Relaxed surfaces of Pd3Pb3Bi4 (I422)

Miller indices refer to the conventional cell with roughly a = 6.9 Å, c = 41.7 Å. A slab's termination, or an adsorbate's site, needn't be the most stable one. Unless it was free, the lattice is the bulk crystal's, which may come from another functional.

A (001) slab (16 Bi, 12 Pb and 12 Pd atoms), relaxed in r2SCAN with the first 19 atoms held:
40
Lattice="6.915 0 0 0 6.915 0 0 0 34.0131" pbc="T T F"
Pd 3.457 3.457 6.33
Bi 2.326 1.179 7.503
Bi 5.736 2.326 7.503
Bi 1.179 4.589 7.503
Bi 4.589 5.736 7.503
Pd 0 0 8.882
Pd 3.457 3.457 9.089
Bi 4.644 1.164 10.547
Bi 1.164 2.271 10.547
Bi 5.751 4.644 10.547
Bi 2.271 5.751 10.547
Pd 0 0 12.035
Pd 3.457 3.457 11.966
Pb 2.324 1.149 13.511
Pb 5.766 2.324 13.511
Pb 1.149 4.591 13.511
Pb 4.591 5.766 13.511
Pd 0 0 15.018
Pd 3.457 3.457 15.018
Pb 4.594 1.148 16.508
Pb 1.148 2.321 16.508
Pb 5.767 4.594 16.508
Pb 2.321 5.767 16.508
Pd 0 0 18.002
Pd 3.457 3.457 18.079
Bi 2.29 1.149 19.462
Bi 5.766 2.29 19.462
Bi 1.149 4.625 19.462
Bi 4.625 5.766 19.462
Pd 3.457 3.457 20.998
Bi 4.605 1.146 22.618
Bi 1.146 2.31 22.618
Bi 5.768 4.605 22.618
Bi 2.31 5.768 22.618
Pd 3.457 3.457 23.907
Pd 0 0 24.025
Pb 2.258 1.257 25.485
Pb 5.658 2.258 25.485
Pb 1.257 4.657 25.485
Pb 4.657 5.658 25.485

A (001) slab (16 Bi, 12 Pb and 12 Pd atoms), relaxed in r2SCAN with the first 21 atoms held:
40
Lattice="6.915 0 0 0 6.915 0 0 0 34.0131" pbc="T T F"
Pb 2.258 1.257 6.006
Pb 5.658 2.258 6.006
Pb 1.257 4.657 6.006
Pb 4.657 5.658 6.006
Pd 0 0 7.465
Pd 3.457 3.457 7.587
Bi 4.605 1.145 8.876
Bi 1.145 2.31 8.876
Bi 5.77 4.605 8.876
Bi 2.31 5.77 8.876
Pd 3.457 3.457 10.502
Bi 2.271 1.164 12.025
Bi 5.751 2.271 12.025
Bi 1.164 4.644 12.025
Bi 4.644 5.751 12.025
Pd 3.457 3.457 13.444
Pd 0 0 13.513
Pb 4.591 1.149 14.989
Pb 1.149 2.324 14.989
Pb 5.766 4.591 14.989
Pb 2.324 5.766 14.989
Pd 0 0 16.489
Pd 3.457 3.457 16.46
Pb 2.318 1.142 17.989
Pb 5.773 2.318 17.989
Pb 1.142 4.597 17.989
Pb 4.597 5.773 17.989
Pd 0 0 19.525
Pd 3.457 3.457 19.477
Bi 4.624 1.155 20.989
Bi 1.155 2.291 20.989
Bi 5.76 4.624 20.989
Bi 2.291 5.76 20.989
Pd 3.457 3.457 22.397
Pd 0 0 22.628
Bi 2.323 1.178 24.016
Bi 5.737 2.323 24.016
Bi 1.178 4.592 24.016
Bi 4.592 5.737 24.016
Pd 3.457 3.457 25.168

A (001) slab with H added as an adsorbate (16 Bi, 1 H, 12 Pb and 12 Pd atoms), relaxed in r2SCAN with the first 21 atoms held:
41
Lattice="6.915 0 0 0 6.915 0 0 0 34.0131" pbc="T T F"
Pb 2.258 1.257 6.006
Pb 5.658 2.258 6.006
Pb 1.257 4.657 6.006
Pb 4.657 5.658 6.006
Pd 0 0 7.465
Pd 3.457 3.457 7.587
Bi 4.605 1.145 8.876
Bi 1.145 2.31 8.876
Bi 5.77 4.605 8.876
Bi 2.31 5.77 8.876
Pd 3.457 3.457 10.502
Bi 2.271 1.164 12.025
Bi 5.751 2.271 12.025
Bi 1.164 4.644 12.025
Bi 4.644 5.751 12.025
Pd 3.457 3.457 13.444
Pd 0 0 13.513
Pb 4.591 1.149 14.989
Pb 1.149 2.324 14.989
Pb 5.766 4.591 14.989
Pb 2.324 5.766 14.989
Pd 3.459 3.475 16.464
Pd 6.897 6.91 16.47
Pb 2.331 1.133 17.967
Pb 5.782 2.324 17.983
Pb 1.153 4.58 17.955
Pb 4.592 5.776 18.02
Pd 0.002 6.907 19.419
Pd 3.506 3.45 19.483
Bi 1.141 2.434 20.867
Bi 2.294 5.912 21.022
Bi 4.593 1.226 21.094
Bi 5.733 4.643 21.073
Pd 3.285 3.659 22.412
Pd 2.233 1.07 23.091
Bi 6.554 0.214 23.483
Pd 5.644 4.584 23.95
Bi 3.111 5.688 24.416
Bi 1.143 3.316 24.522
Bi 4.4 2.203 24.628
H 5.779 4.78 25.515

A (001) slab with H added as an adsorbate (16 Bi, 1 H, 12 Pb and 12 Pd atoms), relaxed in r2SCAN with the first 19 atoms held:
41
Lattice="6.915 0 0 0 6.915 0 0 0 34.0131" pbc="T T F"
Pd 3.457 3.457 6.33
Bi 2.326 1.179 7.503
Bi 5.736 2.326 7.503
Bi 1.179 4.589 7.503
Bi 4.589 5.736 7.503
Pd 0 0 8.882
Pd 3.457 3.457 9.089
Bi 4.644 1.164 10.547
Bi 1.164 2.271 10.547
Bi 5.751 4.644 10.547
Bi 2.271 5.751 10.547
Pd 0 0 12.035
Pd 3.457 3.457 11.966
Pb 2.324 1.149 13.511
Pb 5.766 2.324 13.511
Pb 1.149 4.591 13.511
Pb 4.591 5.766 13.511
Pd 0 0 15.018
Pd 3.457 3.457 15.018
Pb 4.595 1.148 16.508
Pb 1.147 2.318 16.51
Pb 5.764 4.597 16.508
Pb 2.315 5.764 16.511
Pd 6.909 6.912 18.013
Pd 3.457 3.456 18.068
Bi 2.296 1.143 19.454
Bi 5.761 2.291 19.457
Bi 1.142 4.611 19.454
Bi 4.616 5.761 19.458
Pd 3.449 3.443 20.968
Bi 1.122 2.266 22.647
Bi 5.791 4.642 22.642
Bi 2.265 5.782 22.636
Bi 4.643 1.113 22.652
Pd 3.459 3.456 23.821
Pd 0.003 6.906 24.275
Pb 2.4 1.241 25.488
Pb 5.667 2.388 25.489
Pb 1.243 4.512 25.483
Pb 4.525 5.663 25.486
H 0.013 0.005 25.902

A (001) slab with H added as an adsorbate (16 Bi, 1 H, 12 Pb and 12 Pd atoms), relaxed in r2SCAN with the first 21 atoms held:
41
Lattice="6.915 0 0 0 6.915 0 0 0 34.0131" pbc="T T F"
Pb 2.258 1.257 6.006
Pb 5.658 2.258 6.006
Pb 1.257 4.657 6.006
Pb 4.657 5.658 6.006
Pd 0 0 7.465
Pd 3.457 3.457 7.587
Bi 4.605 1.145 8.876
Bi 1.145 2.31 8.876
Bi 5.77 4.605 8.876
Bi 2.31 5.77 8.876
Pd 3.457 3.457 10.502
Bi 2.271 1.164 12.025
Bi 5.751 2.271 12.025
Bi 1.164 4.644 12.025
Bi 4.644 5.751 12.025
Pd 3.457 3.457 13.444
Pd 0 0 13.513
Pb 4.591 1.149 14.989
Pb 1.149 2.324 14.989
Pb 5.766 4.591 14.989
Pb 2.324 5.766 14.989
Pd 6.89 0.005 16.467
Pd 3.463 3.473 16.464
Pb 2.331 1.11 17.947
Pb 5.758 2.297 18.025
Pb 1.143 4.57 17.99
Pb 4.589 5.763 18.023
Pd 0.02 6.877 19.391
Pd 3.465 3.406 19.451
Bi 1.074 2.384 20.812
Bi 5.698 4.674 21.008
Bi 2.186 5.92 21.147
Bi 4.487 1.251 21.234
Pd 3.231 3.608 22.325
Pd 2.037 1.141 23.231
Bi 6.383 0.226 23.682
Pd 5.398 4.617 23.827
Bi 0.834 3.421 24.491
Bi 2.97 5.695 24.453
Bi 4.234 2.265 24.681
H 0.905 3.016 26.264

A (001) slab with CO added as an adsorbate (16 Bi, 1 C, 1 O, 12 Pb and 12 Pd atoms), relaxed in r2SCAN with the first 21 atoms held:
42
Lattice="6.915 0 0 0 6.915 0 0 0 34.0131" pbc="T T F"
Pb 2.258 1.257 6.006
Pb 5.658 2.258 6.006
Pb 1.257 4.657 6.006
Pb 4.657 5.658 6.006
Pd 0 0 7.465
Pd 3.457 3.457 7.587
Bi 4.605 1.145 8.876
Bi 1.145 2.31 8.876
Bi 5.77 4.605 8.876
Bi 2.31 5.77 8.876
Pd 3.457 3.457 10.502
Bi 2.271 1.164 12.025
Bi 5.751 2.271 12.025
Bi 1.164 4.644 12.025
Bi 4.644 5.751 12.025
Pd 3.457 3.457 13.444
Pd 0 0 13.513
Pb 4.591 1.149 14.989
Pb 1.149 2.324 14.989
Pb 5.766 4.591 14.989
Pb 2.324 5.766 14.989
Pd 3.458 3.453 16.469
Pd 6.913 6.91 16.491
Pb 2.317 1.134 17.988
Pb 5.769 2.308 17.99
Pb 1.143 4.586 17.987
Pb 4.595 5.76 17.99
Pd 3.453 3.441 19.546
Pd 0 6.898 19.529
Bi 4.62 1.137 20.974
Bi 1.154 2.272 20.977
Bi 5.755 4.604 20.975
Bi 2.289 5.738 20.979
Pd 3.454 3.431 22.607
Pd 6.909 6.886 22.59
Bi 2.288 1.126 24.015
Bi 5.757 2.265 24.016
Bi 1.153 4.593 24.018
Bi 4.616 5.731 24.019
Pd 3.454 3.423 25.336
C 3.449 3.406 27.239
O 3.446 3.394 28.38
